Relaxed surfaces of Al2SnS4 (Pnna)

Miller indices refer to the conventional cell with roughly a = 7.5 Å, b = 11.7 Å, c = 7.5 Å. A slab's termination, or an adsorbate's site, needn't be the most stable one. Unless it was free, the lattice is the bulk crystal's, which may come from another functional.

A (101) slab (16 Al, 32 S and 8 Sn atoms), relaxed in r2SCAN+rVV10 with the first 12 atoms held:
56
Lattice="10.5539 0 0 0 11.736 0 0 0 23.9681" pbc="T T F"
S 5.267 1.469 10.911
S 10.544 4.399 10.911
S 5.333 7.356 11.211
S 0.056 10.248 11.211
Sn 2.218 2.934 11.551
Sn 7.495 2.934 11.551
Sn 3.085 8.802 12.417
Sn 8.362 8.802 12.417
S 10.524 1.488 12.757
S 5.247 4.38 12.757
S 0.036 7.337 13.057
S 5.313 10.267 13.057
S 5.245 1.432 7.413
S 10.522 4.436 7.413
Sn 2.981 8.576 7.365
Sn 8.258 9.027 7.365
S 5.283 7.307 7.797
S 0.006 10.297 7.797
Al 5.388 0.069 9.1
Al 5.153 2.89 9.068
Al 10.43 2.978 9.068
Al 0.111 5.799 9.1
S 1.609 1.497 9.348
S 8.736 1.51 9.311
S 3.459 4.358 9.311
S 6.886 4.371 9.348
S 8.969 7.387 9.328
S 3.693 10.217 9.328
S 1.825 7.342 9.375
S 7.102 10.262 9.375
Al 0.149 8.836 9.529
Al 5.426 8.768 9.529
Al 10.421 0.076 9.6
Al 5.144 5.792 9.6
Al 10.431 2.9 14.439
Al 5.154 2.968 14.439
Al 5.436 5.944 14.368
Al 0.159 11.66 14.368
S 3.478 1.474 14.593
S 6.887 1.519 14.64
S 1.61 4.349 14.64
S 8.755 4.394 14.593
S 3.694 7.365 14.621
S 8.971 10.239 14.621
S 7.121 7.378 14.657
S 1.844 10.226 14.657
Al 10.469 5.937 14.869
Al 0.15 8.758 14.901
Al 5.427 8.846 14.901
Al 5.192 11.667 14.869
S 0.02 1.439 16.171
S 5.296 4.429 16.171
Sn 2.322 2.708 16.604
Sn 7.599 3.16 16.604
S 0.058 7.3 16.555
S 5.335 10.304 16.555

A (001) slab (16 Al, 32 S and 8 Sn atoms), relaxed in r2SCAN+rVV10:
56
Lattice="7.4673 0 0 0 11.736 0 0 0 28.0417" pbc="T T F"
S 4.227 4.47 7.111
S 6.974 7.266 7.111
S 6.718 1.477 7.319
S 4.483 10.259 7.319
Al 5.601 5.868 8.147
Al 5.297 2.976 8.296
Al 5.904 8.76 8.296
Al 5.601 0 8.645
Sn 1.175 2.819 8.662
Sn 2.559 8.917 8.662
S 6.642 4.344 9.58
S 4.559 7.392 9.58
S 4.223 1.496 9.655
S 6.978 10.24 9.655
S 0.503 1.502 10.917
S 3.231 10.234 10.917
S 2.924 4.389 11.027
S 0.81 7.347 11.027
Al 1.867 0 11.936
Sn 4.998 2.94 11.996
Sn 6.203 8.796 11.996
Al 1.646 2.947 12.235
Al 2.087 8.789 12.235
Al 1.867 5.868 12.446
S 2.994 1.454 13.27
S 0.74 10.282 13.27
S 0.524 4.391 13.481
S 3.21 7.345 13.481
S 4.257 4.391 14.561
S 6.944 7.345 14.561
S 6.727 1.454 14.772
S 4.474 10.282 14.772
Al 5.601 5.868 15.596
Al 5.38 2.947 15.806
Al 5.821 8.789 15.806
Sn 1.265 2.94 16.046
Sn 2.469 8.796 16.046
Al 5.601 0 16.105
S 6.658 4.389 17.014
S 4.543 7.347 17.014
S 4.236 1.502 17.124
S 6.965 10.234 17.124
S 0.489 1.496 18.387
S 3.245 10.24 18.387
S 2.909 4.344 18.461
S 0.825 7.392 18.461
Al 1.867 0 19.397
Sn 4.908 2.819 19.38
Sn 6.293 8.917 19.38
Al 1.564 2.976 19.745
Al 2.17 8.76 19.745
Al 1.867 5.868 19.895
S 2.984 1.477 20.723
S 0.749 10.259 20.723
S 0.494 4.47 20.931
S 3.24 7.266 20.931

A (211) slab (32 Al, 64 S and 16 Sn atoms), relaxed in r2SCAN+rVV10:
112
Lattice="13.9053 0 0 5.9049 14.6373 0 0 0 29.7659" pbc="T T F"
S 2.026 2.667 7.046
Sn 4.401 7.247 7.725
S 7.032 11.243 7.938
Al 14.484 1.623 8.321
S 12.827 0.238 8.406
Al 2.189 3.701 8.983
Sn 6.172 2.342 9.108
S 6.22 5.698 9.057
S 2.577 5.942 9.226
S 4.1 9.018 9.433
Al 5.934 10.222 9.536
S 2.079 0.069 9.722
Al 7.485 12.518 9.661
S 11.765 14.408 9.845
S 14.174 3.146 10.011
S 11.436 8.472 10.13
S 3.961 2.985 10.319
Al 4.408 5.186 10.324
S 7.46 8.823 10.699
Sn 14.448 12.459 10.824
Sn 13.189 0.715 10.881
S 9.325 11.872 10.919
S 10.836 2.382 10.976
Al 6.807 6.707 11.043
Al 9.763 14.078 10.962
S 5.753 11.925 11.079
Al 9.578 8.089 11.219
S 7.083 2.712 11.592
S 8.862 5.936 11.601
Al 6.401 0.563 11.901
Al 12.054 9.168 12.119
S 4.99 6.143 12.236
Sn 16.341 7.683 12.196
Al 9.104 1.844 12.258
S 16.197 11.103 12.299
S 12.582 11.422 12.356
S 14.256 14.363 12.667
Sn 7.599 11.187 12.834
Al 11.441 3.432 12.865
S 11.977 5.604 12.905
S 4.503 0.232 12.981
S 15.731 5.126 13.047
S 13.811 8.394 13.342
S 10.11 8.89 13.311
Al 14.338 10.552 13.521
S 7.319 13.855 13.602
S 17.371 14.287 13.876
S 13.239 2.63 14.021
Sn 4.367 3.073 13.952
Al 13.72 4.869 14.128
Sn 9.591 6.389 14.137
S 9.607 2.952 14.175
S 6.869 7.896 14.338
Al 16.669 12.175 14.294
Al 19.3 13.496 14.682
S 16.934 8.129 14.799
S 4.781 11.322 14.967
Al 2.415 5.954 15.084
S 14.846 11.554 15.428
Al 5.046 7.276 15.472
S 6.202 1.861 15.59
Sn 12.124 13.062 15.629
Al 7.995 14.582 15.637
S 2.571 2.184 15.745
Sn 11.443 1.74 15.813
S 4.344 5.164 15.89
S 14.396 5.596 16.164
Al 7.377 8.899 16.245
S 7.904 11.057 16.424
S 11.605 10.56 16.455
S 5.984 14.325 16.719
S 11.307 4.581 16.785
Al 4.369 1.381 16.901
Sn 14.116 8.263 16.932
S 9.737 13.847 16.861
S 7.458 5.088 17.099
S 9.133 8.028 17.41
Al 6.706 2.969 17.508
S 5.518 8.348 17.467
S 16.725 13.308 17.529
Al 9.661 10.283 17.647
Sn 5.374 11.768 17.569
Al 9.409 4.25 17.865
S 8.727 2.101 18.174
S 12.853 13.514 18.165
Al 12.136 11.362 18.547
S 15.962 7.525 18.687
Al 14.908 12.743 18.722
S 4.974 2.432 18.79
Al 11.952 5.373 18.804
S 12.39 7.579 18.846
Sn 2.621 4.099 18.885
Sn 7.267 6.992 18.942
S 14.255 10.627 19.067
S 11.849 1.828 19.447
Al 17.307 14.264 19.441
S 10.279 10.978 19.636
S 1.636 1.667 19.755
S 9.95 5.042 19.921
S 13.731 4.744 20.044
Al 14.23 6.933 20.105
Al 15.78 9.228 20.23
S 17.615 10.432 20.333
S 19.138 13.508 20.54
Sn 9.638 2.471 20.658
S 15.495 13.752 20.709
Al 13.621 1.112 20.783
Al 1.326 3.19 21.445
S 2.983 4.575 21.36
S 14.683 8.208 21.828
Sn 17.314 12.203 22.041
S 13.784 2.147 22.72

A (010) slab (16 Al, 32 S and 8 Sn atoms), relaxed in r2SCAN+rVV10:
56
Lattice="7.4581 0 0 0 7.4673 0 0 0 37.7519" pbc="T T F"
Sn 2.109 6.022 7.63
S 7.02 6.747 8.539
S 4.182 4.521 8.617
S 0.711 3.079 8.681
S 2.955 0.599 8.983
Al 2.801 2.91 9.411
Al 0.72 0.978 9.486
Al 5.748 5.544 10.058
S 6.834 4.23 11.522
S 3.186 3.034 11.644
S 4.51 6.725 11.6
S 0.472 0.501 11.672
Al 1.867 1.712 12.911
Al 5.668 5.373 13.022
Sn 5.645 1.293 13.084
Sn 2.04 5.126 13.079
S 3.073 0.537 14.408
S 0.775 3.044 14.41
S 4.305 4.317 14.481
S 6.749 6.696 14.526
Al 2.062 1.881 15.909
Al 5.317 5.673 15.971
S 0.659 0.825 17.393
S 3.095 3.235 17.407
S 6.65 4.536 17.446
S 4.259 7.007 17.435
Al 1.788 2.148 18.854
Sn 5.486 2.516 18.883
Al 5.517 5.882 18.898
Sn 1.757 6.249 18.869
S 2.921 0.803 20.305
S 0.53 3.273 20.316
S 6.824 6.969 20.345
S 4.388 4.558 20.359
Al 1.588 1.94 21.781
Al 5.791 5.615 21.843
S 3.02 2.963 23.226
S 0.576 0.584 23.271
S 6.802 4.271 23.343
S 4.505 6.777 23.342
Sn 5.769 1.393 24.673
Al 1.939 1.639 24.73
Sn 1.916 5.027 24.668
Al 5.596 5.445 24.841
S 4.201 4.234 26.08
S 6.915 6.768 26.108
S 3.104 0.497 26.23
S 0.781 2.992 26.152
Al 2.018 1.81 27.694
Al 4.449 4.711 28.266
Al 6.53 6.644 28.341
S 6.684 4.333 28.769
S 0.452 0.787 29.135
S 4.44 6.812 29.071
S 3.291 3.013 29.213
Sn 5.838 2.289 30.121

A (111) slab (24 Al, 48 S and 12 Sn atoms), relaxed in r2SCAN+rVV10:
84
Lattice="10.5539 0 0 5.2705 12.8678 0 0 0 28.5285" pbc="T T F"
S 10.529 1.551 7.108
S 14.13 10.857 7.732
S 6.952 10.933 7.814
S 5.52 7.417 7.945
Al 5.203 12.433 8.025
Al 5.271 9.536 8.383
Al 10.474 12.35 8.393
Sn 3.458 5.974 8.482
S 5.426 4.112 8.61
S 3.5 0.838 8.66
S 6.934 0.788 8.769
Sn 8.168 5.768 8.872
S 10.684 10.299 8.863
Al 10.717 2.187 9.216
Al 5.199 2.05 9.592
S 10.534 6.786 9.835
S 1.858 3.447 10.009
S 8.985 3.473 10.096
Sn 12.815 11.288 10.106
S 10.593 0.145 10.263
Sn 7.669 11.722 10.255
Al 5.409 4.66 10.818
Al 10.776 4.72 10.757
S 5.294 9.515 10.759
S 3.708 6.113 11.186
S 7.141 6.028 11.325
S 5.306 2.665 11.744
Al 5.443 7.482 11.69
S 10.529 12.248 11.942
Al 10.418 7.369 12.034
S 8.72 8.826 12.419
S 12.151 8.803 12.449
Al 10.423 10.224 12.841
S 10.644 5.314 12.933
Al 5.137 10.235 12.92
Sn 8.415 3.492 13.425
S 10.629 1.925 13.479
Sn 2.913 3.506 13.535
S 6.886 11.475 13.632
S 14.002 11.483 13.616
S 5.304 8.17 13.845
Al 5.443 0.035 14.067
Al 15.691 12.716 14.461
S 5.276 4.581 14.684
S 3.694 1.276 14.897
S 7.131 1.268 14.913
Sn 7.667 9.245 14.993
S 10.504 10.826 15.049
Sn 12.719 9.259 15.104
Al 5.442 2.517 15.609
S 10.49 7.437 15.595
Al 10.71 2.527 15.687
S 1.86 3.925 16.109
S 8.983 3.948 16.08
Al 10.716 5.382 16.494
S 10.605 0.504 16.586
Al 5.137 5.27 16.838
S 5.274 10.086 16.785
S 3.439 6.724 17.204
S 6.872 6.638 17.343
Al 5.171 8.091 17.711
S 5.286 3.237 17.769
Al 10.358 8.031 17.772
Sn 2.911 1.029 18.274
S 10.541 12.607 18.266
Sn 8.319 1.464 18.423
S 12.149 9.278 18.432
S 8.722 9.305 18.52
S 10.599 5.965 18.693
Al 5.381 10.701 18.936
Al 10.416 10.564 19.313
S 10.45 2.453 19.666
Sn 12.966 6.983 19.657
S 14.2 11.963 19.76
S 5.154 8.639 19.918
S 7.08 11.914 19.868
Sn 7.122 6.778 20.047
Al 10.66 0.401 20.135
Al 5.309 3.215 20.146
Al 5.377 0.318 20.504
S 5.06 5.334 20.583
S 3.628 1.818 20.714
S 7.004 1.894 20.796
S 10.605 11.2 21.421

A (110) slab (16 Al, 32 S and 8 Sn atoms), relaxed in r2SCAN+rVV10 with the first 20 atoms held:
56
Lattice="7.4581 0 0 0 13.9102 0 0 0 27.607" pbc="T T F"
S 6.881 5.035 11.887
S 0.743 12.144 12.096
Al 2.129 0.06 12.228
Al 5.858 7.015 12.228
S 0.743 1.886 12.361
S 6.881 8.995 12.57
Sn 1.865 4.211 13.287
S 4.306 2.594 13.44
Al 5.594 4.411 13.601
S 2.986 9.673 13.668
S 4.472 6.362 13.939
Al 1.865 11.624 14.006
S 3.152 13.44 14.167
Sn 5.594 11.824 14.32
S 0.577 7.039 15.037
S 6.715 0.238 15.246
Al 5.33 2.064 15.379
Al 1.601 9.019 15.379
S 6.715 3.89 15.511
S 0.577 11 15.72
S 3.876 12.226 7.221
S 4.322 2.407 7.591
Al 4.643 0.296 7.669
Sn 5.996 7.646 8.19
S 0.379 3.153 8.771
S 6.715 10.115 8.918
Al 5.205 11.853 8.961
S 6.433 13.773 8.983
S 0.759 7.09 9.209
Sn 5.444 2.204 9.914
Al 0.849 5.028 9.86
S 3.002 0.537 10.225
Al 1.766 2.368 10.364
S 4.534 7.622 10.471
S 2.805 4.396 10.809
Al 5.613 9.602 10.841
S 4.285 11.373 10.993
Sn 1.869 9.864 11.143
Sn 5.589 6.171 16.464
S 3.173 4.662 16.614
Al 1.846 6.433 16.766
S 4.653 11.639 16.798
S 2.924 8.412 17.136
Al 5.692 13.666 17.243
S 4.456 1.587 17.382
Al 6.609 11.006 17.747
Sn 2.014 13.831 17.693
S 6.699 8.944 18.398
S 1.025 2.261 18.624
Al 2.254 4.181 18.646
S 0.743 5.92 18.689
S 7.079 12.882 18.836
Sn 1.462 8.389 19.417
Al 2.815 1.829 19.938
S 3.137 13.628 20.016
S 3.583 3.809 20.386

A (122) slab (32 Al, 64 S and 16 Sn atoms), relaxed in r2SCAN+rVV10 with the first 41 atoms held:
112
Lattice="13.9053 0 0 -4.0002 16.207 0 0 0 27.2191" pbc="T T F"
Al 0.428 14.492 11.378
Al -0.189 2.645 11.49
Sn 2.429 6.045 11.523
Sn 9.381 3.734 12.497
Al 11.999 7.134 12.53
Al 7.381 11.494 12.642
Al 2.429 2.948 12.829
Al 2.763 15.411 12.94
S 4.34 1.804 12.974
S -0.102 5.864 12.994
S 9.219 10.204 13.011
Sn 0.428 10.708 12.973
S 4.746 14.256 13.014
S 10.016 6.276 13.305
S 5.544 10.329 13.307
S 11.292 0.853 13.374
S 6.851 4.913 13.395
S 0.517 2.045 13.546
S 0.959 14.192 13.526
S 2.266 8.776 13.613
S -2.206 12.829 13.615
S 7.47 1.094 13.947
S 3.063 4.849 13.907
Sn 7.381 8.397 13.947
S -1.409 8.901 13.909
S 7.911 13.241 13.926
Al 5.046 3.694 13.98
Al 5.381 16.157 14.092
Al 0.428 7.611 14.279
Al 9.716 11.97 14.391
Sn -1.572 15.371 14.423
Al 11.999 0.253 15.43
Sn 5.381 13.06 15.397
Al 7.381 4.613 15.542
Al -1.572 12.274 15.729
Al 2.763 8.53 15.841
S 9.219 3.323 15.912
Sn 0.428 3.827 15.873
S 4.746 7.375 15.914
S 0.339 11.13 15.874
S 9.803 15.19 15.894
S 8.687 11.689 7.306
S 4.942 11.53 7.472
S -2.718 14.765 7.591
S 1.689 10.627 7.837
S -2.022 10.669 7.833
Al 6.768 12.407 8.228
Al 9.379 13.671 8.19
S 7.291 14.619 8.23
Sn 3.041 12.832 8.383
Al -0.239 10.731 9.024
Sn 9.928 10.514 9.358
Al -2.124 14.163 9.605
Al 2.398 9.887 9.855
S -0.286 12.863 10.034
S 13.19 0.884 10.09
Al 11.31 2.019 10.143
S 4.169 8.616 10.151
S 9.493 0.937 10.256
Sn 4.404 1.579 10.321
S 8.567 4.864 10.252
S 9.94 13.121 10.383
S 11.318 7.632 10.465
S 6.71 11.684 10.502
S 4.744 4.848 10.583
S 1.788 3.464 10.719
S 0.38 9.249 10.655
Sn 7.277 15.199 10.828
S 2.226 15.739 10.761
S 11.886 3.931 11.03
S 3.044 11.801 10.966
Al 6.639 5.743 11.062
Al 4.884 10.482 11.094
S -1.392 15.818 11.085
Al 9.413 6.812 11.159
S 7.384 7.861 11.242
S 5.575 3.392 16.158
S 5.994 15.602 16.224
S 7.283 10.256 16.386
S 2.777 14.245 16.431
S 11.634 5.944 16.543
S 0.972 7.354 16.469
S 10.394 11.431 16.5
Sn 7.448 1.47 16.578
S 2.278 2.002 16.659
Al 0.485 0.894 16.794
S 12.492 1.995 16.857
S 7.875 6.302 16.882
S 3.464 10.398 16.908
S -1.005 14.158 16.88
Al 5.41 9.262 16.989
Al 0.946 12.979 16.986
Sn -1.908 8.45 17.287
Al 9.685 5.071 17.384
Sn 4.947 6.28 18.413
Al 7.886 9.645 18.447
Al 3.352 13.443 18.383
Sn 10.406 13.082 18.621
S 0.367 4.409 18.684
Al 12.231 5.387 18.715
Al 0.984 6.55 18.722
S 9.693 8.333 18.952
S 5.141 12.587 19.143
S 5.91 8.737 19.16
S 1.481 12.629 19.182
S 10.349 4.496 19.407
S 2.867 7.359 19.444
S -0.937 7.427 19.541
Sn 3.472 10.581 19.607
S -1.843 11.417 19.701
Al 10.29 10.246 19.818
S 8.437 11.425 19.791

A (221) slab (32 Al, 64 S and 16 Sn atoms), relaxed in r2SCAN+rVV10 with the first 58 atoms held:
112
Lattice="13.9102 0 0 4.0086 16.1922 0 0 0 29.0095" pbc="T T F"
Sn 6.095 9.371 11.354
Sn 13.708 13.208 11.852
Al 11.504 4.99 12.142
Al 15.855 8.716 12.226
Al 6.895 1.106 12.431
S 8.875 2.182 12.515
S 13.32 6.238 12.494
Al 6.295 12.928 12.515
S 3.77 10.044 12.642
S 8.246 14.093 12.64
Sn 4.091 4.71 12.804
S 9.553 5.891 12.889
S 14.028 9.94 12.887
S 15.325 15.398 12.944
S 10.88 11.341 12.964
S 4.915 1.916 13.144
S 1.766 3.317 13.221
S 6.242 7.366 13.218
S 4.479 14.052 13.164
Sn 11.704 8.547 13.303
S 12.024 3.214 13.465
S 11.557 15.357 13.468
Al 9.5 0.329 13.592
S 2.474 7.019 13.613
S 6.919 11.076 13.593
Al 8.899 12.151 13.677
Al 13.85 4.542 13.882
Al 4.291 8.267 13.966
Sn 2.087 0.049 14.255
Sn 9.699 3.887 14.754
Al 11.504 11.86 15.043
Al 15.855 15.586 15.127
Al 6.895 7.977 15.333
Al 2.286 3.607 15.417
S 8.875 9.052 15.417
S 13.32 13.109 15.396
S 13.672 0.722 15.544
S 4.237 4.771 15.542
Sn 4.091 11.58 15.706
S 10.02 0.619 15.789
S 11.316 6.076 15.846
S 9.553 12.762 15.791
S 6.871 2.02 15.866
S 4.915 8.787 16.045
S 14.38 4.73 16.066
S 15.676 10.188 16.123
S 6.242 14.237 16.12
Sn 11.704 15.418 16.205
S 7.548 6.035 16.37
S 12.024 10.084 16.367
S 2.91 1.754 16.495
Al 9.5 7.2 16.494
S 16.384 13.89 16.515
Al 4.891 2.829 16.578
Al 13.85 11.412 16.784
Al 4.291 15.138 16.868
Sn 2.087 6.92 17.157
Sn 9.699 10.757 17.656
S 1.656 1.452 7.104
S 11.528 1.68 7.57
Al 13.614 2.07 7.792
Sn 6.237 2.909 8.852
Al 2.017 1.832 9.271
S 17.418 15.409 9.462
Al 15.489 14.419 9.614
S 12.769 11.493 9.747
S 14.028 3.002 9.794
S 3.781 3.236 9.814
Sn 8.218 13.586 9.935
S 13.479 15.028 9.915
Sn 11.657 1.703 10.144
S 10.736 4.359 10.11
S 15.39 8.477 10.076
S 8.779 11.071 10.135
S 6.304 0.635 10.286
S 5.782 12.497 10.353
Al 13.574 9.563 10.65
Al 10.874 10.679 10.556
S 16.034 12.499 10.599
S 2.527 0.139 10.67
S 6.799 4.569 10.678
S 11.483 8.517 10.695
Al 3.976 13.805 10.964
Al 4.29 1.389 11.057
Al 8.862 4.398 11.294
Al 6.933 15.729 17.716
Al 7.496 2.547 17.952
Al 11.818 6.323 18.045
S 9.259 3.796 18.339
S 4.312 11.611 18.314
S 8.995 15.559 18.332
S 13.671 7.629 18.41
Al 16.131 10.565 18.36
Al 4.92 9.449 18.454
S 5.481 3.301 18.723
S 10.012 7.631 18.657
Sn 14.039 2.233 18.866
S 7.016 9.057 18.874
S 14.315 11.651 18.933
S 5.059 15.769 18.899
S 2.316 5.1 19.094
Sn 7.577 6.542 19.074
S 8.005 0.7 19.196
S 11.668 0.934 19.216
S 3.026 8.635 19.263
Al 14.216 5.709 19.395
S 12.287 4.719 19.548
Al 9.769 2.104 19.738
Sn 5.549 1.026 20.158
Al 12.082 1.866 21.218
S 14.168 2.256 21.439
S 10.13 2.484 21.906

A (120) slab (24 Al, 48 S and 12 Sn atoms), relaxed in r2SCAN+rVV10 with the first 40 atoms held:
84
Lattice="7.4581 0 0 0 18.9941 0 0 0 29.6715" pbc="T T F"
Al 1.865 2.09 11.524
S 3.152 9.442 11.678
S 6.881 14.165 11.71
Sn 5.594 2.382 11.754
S 2.986 0.137 11.852
S 6.715 4.882 11.856
S 0.743 11.352 13.202
S 4.472 16.097 13.206
S 0.577 2.069 13.347
Sn 1.865 13.852 13.304
S 4.306 6.792 13.38
Al 5.594 14.145 13.534
Al 1.601 0.088 13.682
Al 2.129 9.585 13.682
Al 5.594 5.025 13.831
S 4.306 12.378 13.985
S 0.577 17.101 14.017
Sn 1.865 5.318 14.061
S 4.472 3.073 14.159
S 0.743 7.818 14.163
S 2.986 0.039 15.513
S 6.715 14.288 15.509
Sn 5.594 16.788 15.611
S 6.881 5.005 15.654
S 3.152 9.728 15.687
Al 1.865 17.08 15.841
Al 5.858 3.024 15.989
Al 5.33 12.521 15.989
Al 1.865 7.961 16.138
S 6.881 1.042 16.324
S 3.152 15.313 16.292
Sn 5.594 8.254 16.368
S 2.986 6.008 16.466
S 6.715 10.754 16.47
S 4.472 2.975 17.82
S 0.743 17.223 17.816
Sn 1.865 0.729 17.918
S 0.577 7.941 17.961
S 4.306 12.664 17.994
Al 5.594 1.022 18.148
Sn 6.153 15.508 7.337
S 6.929 17.973 7.319
S 4.565 1.14 8.142
S 0.885 15.163 8.548
S 4.504 10.423 8.569
Al 5.507 18.294 9.029
Al 3.058 2.231 9.189
Al 4.949 8.454 9.248
Sn 1.382 17.964 9.233
S 0.918 1.808 9.396
S 4.138 6.464 9.395
S 0.474 11.356 9.428
S 4.514 16.247 9.39
Al 0.904 13.469 9.892
S 6.583 8.437 10.8
S 3.302 3.682 10.851
Sn 5.552 10.939 10.886
S 6.786 18.182 10.948
S 2.874 13.23 10.954
Al 1.855 11.151 11.191
Al 5.288 6.614 11.312
Al 5.758 16.196 11.301
Al 1.7 5.909 18.37
Al 2.17 15.492 18.359
Al 5.604 10.954 18.481
S 0.672 3.924 18.724
S 4.584 8.876 18.717
Sn 1.906 11.167 18.786
S 4.156 18.424 18.82
S 0.875 13.669 18.872
Al 6.555 8.636 19.779
S 6.984 10.75 20.244
S 6.54 1.303 20.275
S 2.944 5.859 20.281
S 3.32 15.642 20.276
Sn 6.076 4.142 20.438
Al 2.509 13.652 20.424
Al 4.4 0.881 20.482
Al 1.952 3.811 20.642
S 6.574 6.943 21.123
S 2.955 11.682 21.102
S 2.893 1.971 21.529
Sn 1.305 6.598 22.335
S 0.529 4.133 22.353

A (100) slab (16 Al, 32 S and 8 Sn atoms), relaxed in r2SCAN+rVV10 with the first 20 atoms held:
56
Lattice="7.4581 0 0 0 11.736 0 0 0 28.1829" pbc="T T F"
Sn 1.865 8.802 11.612
Al 5.594 8.802 11.984
Al 5.858 0 12.225
Al 5.33 5.868 12.225
Al 5.594 2.934 12.465
Sn 1.865 2.934 12.837
S 6.715 7.337 13.317
S 4.472 10.267 13.317
S 6.881 1.488 13.576
S 4.306 4.38 13.576
S 3.152 7.356 14.607
S 0.577 10.248 14.607
S 2.986 1.469 14.866
S 0.743 4.399 14.866
Sn 5.594 8.802 15.346
Al 1.865 8.802 15.718
Al 1.601 0 15.958
Al 2.129 5.868 15.958
Al 1.865 2.934 16.199
Sn 5.594 2.934 16.571
S 3.211 7.325 7.251
S 0.518 10.279 7.251
S 3.119 1.445 7.423
S 0.61 4.423 7.423
Al 1.865 8.802 8.205
Al 1.733 0.051 8.444
Al 1.996 5.817 8.444
Al 1.865 2.934 8.525
Sn 5.594 8.802 8.606
Sn 5.594 2.934 9.037
S 0.665 7.398 9.595
S 3.064 10.206 9.595
S 0.59 1.493 9.761
S 3.139 4.375 9.761
S 4.323 7.373 10.829
S 6.864 10.231 10.829
S 4.481 1.464 11.15
S 6.706 4.404 11.15
S 0.752 7.332 17.033
S 2.977 10.272 17.033
S 0.594 1.505 17.354
S 3.135 4.363 17.354
S 4.319 7.361 18.422
S 6.868 10.243 18.422
S 4.394 1.53 18.588
S 6.793 4.338 18.588
Sn 1.865 8.802 19.146
Sn 1.865 2.934 19.577
Al 5.462 5.919 19.739
Al 5.594 8.802 19.658
Al 5.725 11.685 19.739
Al 5.594 2.934 19.978
S 6.848 7.313 20.76
S 4.339 10.291 20.76
S 6.94 1.457 20.931
S 4.247 4.411 20.931

A (132) slab (40 Al, 80 S and 20 Sn atoms), relaxed in r2SCAN+rVV10 with the first 65 atoms held:
140
Lattice="15.7835 0 0 3.5416 16.3134 0 0 0 28.8489" pbc="T T F"
Sn 11.2 0.691 11.555
Al 12.795 8.545 11.682
S 3.687 11.887 11.677
S 13.783 4.813 11.85
Al 4.676 8.154 11.845
Sn 6.27 16.008 11.972
S 1.214 2.777 12.217
S 2.466 8.206 12.16
S 5.834 6.298 12.285
S 3.692 15.224 12.474
Al 6.842 2.902 12.578
Al 14.733 2.902 12.578
S 4.613 2.617 12.768
Sn 11.204 5.813 12.824
S 6.929 13.496 12.848
S 8.072 1.001 12.96
Al 12.799 13.667 12.951
S 5.865 9.629 13.106
Al 4.68 13.276 13.114
Sn 2.733 4.817 13.241
S 10.55 13.448 13.217
S 9.324 8.013 13.297
Al 7.096 7.728 13.487
Al 14.987 7.728 13.487
S 13.787 11.72 13.591
S 8.104 4.332 13.78
S 12.723 7.853 13.848
S 11.471 2.424 13.905
Sn 11.209 10.935 14.094
Al 9.262 2.476 14.22
S 15.938 5.817 14.216
Al 1.143 2.085 14.384
S 13.792 15.057 14.388
Sn 2.737 9.939 14.51
S 14.717 2.136 14.699
S 2.301 0.228 14.823
S 17.006 13.021 14.755
S 15.942 9.154 15.012
Al 6.85 13.146 15.116
Al 14.742 13.146 15.116
S 4.622 12.861 15.307
S 3.396 7.426 15.387
Sn 11.213 16.057 15.363
Al 9.266 7.598 15.489
S 8.081 11.245 15.498
S 2.332 3.559 15.644
Al 16.93 7.207 15.653
S 5.792 1.944 15.835
S 7.017 7.378 15.755
Sn 18.525 15.061 15.779
Al 3.563 1.659 16.026
Al 11.454 1.659 16.026
S 10.254 5.65 16.13
S 8.112 14.576 16.319
S 9.191 1.784 16.387
S 11.48 12.668 16.443
Sn 7.676 4.866 16.632
Al 9.271 12.72 16.759
S 15.947 16.061 16.754
S 10.259 8.987 16.927
Al 16.935 12.329 16.922
Sn 14.988 3.87 17.049
S 14.726 12.38 17.237
S 13.473 6.952 17.294
S 2.31 10.472 17.362
S 8.332 15.369 7.16
S 11.694 14.607 7.399
S 15.027 13.022 7.982
Sn 6.967 0.335 8.109
Al 6.88 16.308 8.545
Al 13.522 14.583 8.57
S 18.512 14.585 8.831
S 14.948 16.301 8.875
S 3.06 2.008 9.147
S 17.27 10.666 9.098
Al 8.338 14.157 9.136
Al 16.337 14.514 9.107
S 9.373 12.308 9.635
S 6.118 14.501 9.559
Sn 6.082 5.75 9.656
S 4.727 8.978 9.745
S 8.083 8.641 10.026
S 3.681 5.122 10.109
Sn 15.17 11.505 10.175
S 6.782 3.225 10.295
Al 4.495 3.094 10.534
S 11.442 7.081 10.528
S 9.431 15.699 10.478
S 10.514 3.11 10.582
Al 2.797 9.863 10.579
Sn 6.657 10.655 10.605
S 12.711 14.036 10.741
Al 12.612 3.314 10.772
Al 10.485 13.736 10.927
Al 18.451 13.829 10.886
S 13.798 1.476 11.038
Al 9.989 8.735 10.994
S 16.235 13.776 11.318
S 14.968 8.409 11.372
S 11.478 10.359 11.389
S 12.393 3.072 17.595
Al 3.38 7.108 17.627
Al 11.208 7.009 17.717
Al 13.595 1.247 17.827
Sn 7.836 9.921 17.815
S 16.949 6.86 17.905
Al 5.902 1.492 18.066
S 15.677 1.466 18.095
S 4.5 5.207 18.134
Sn 14.723 9.113 18.194
S 18.052 13.818 18.233
S 3.619 1.398 18.332
S 5.74 12.175 18.445
Al 3.49 11.937 18.587
Al 11.398 11.99 18.572
S 10.192 15.792 18.633
S 9.152 12.013 18.927
Sn 7.783 15.184 18.915
S 4.52 8.537 18.998
S 7.854 6.43 19.103
S 12.328 10.046 19.367
Sn 15.011 14.001 19.388
S 7.306 2.572 19.548
Al 13.36 6.316 19.525
Al 5.652 6.694 19.452
S 14.737 4.558 19.849
S 11.191 6.362 19.826
Al 7.144 4.599 20.116
Al 16.168 6.246 20.075
S 12.386 13.408 20.09
Al 5.559 11.355 20.445
Al 13.5 11.546 20.433
Sn 3.49 4.185 20.463
S 14.706 7.894 20.559
S 15.589 11.835 20.707
S 3.391 11.558 20.873
S 2.225 6.203 21.241
S 5.611 5.543 21.452
Sn 3.962 9.044 21.639
S 6.451 9.835 21.643
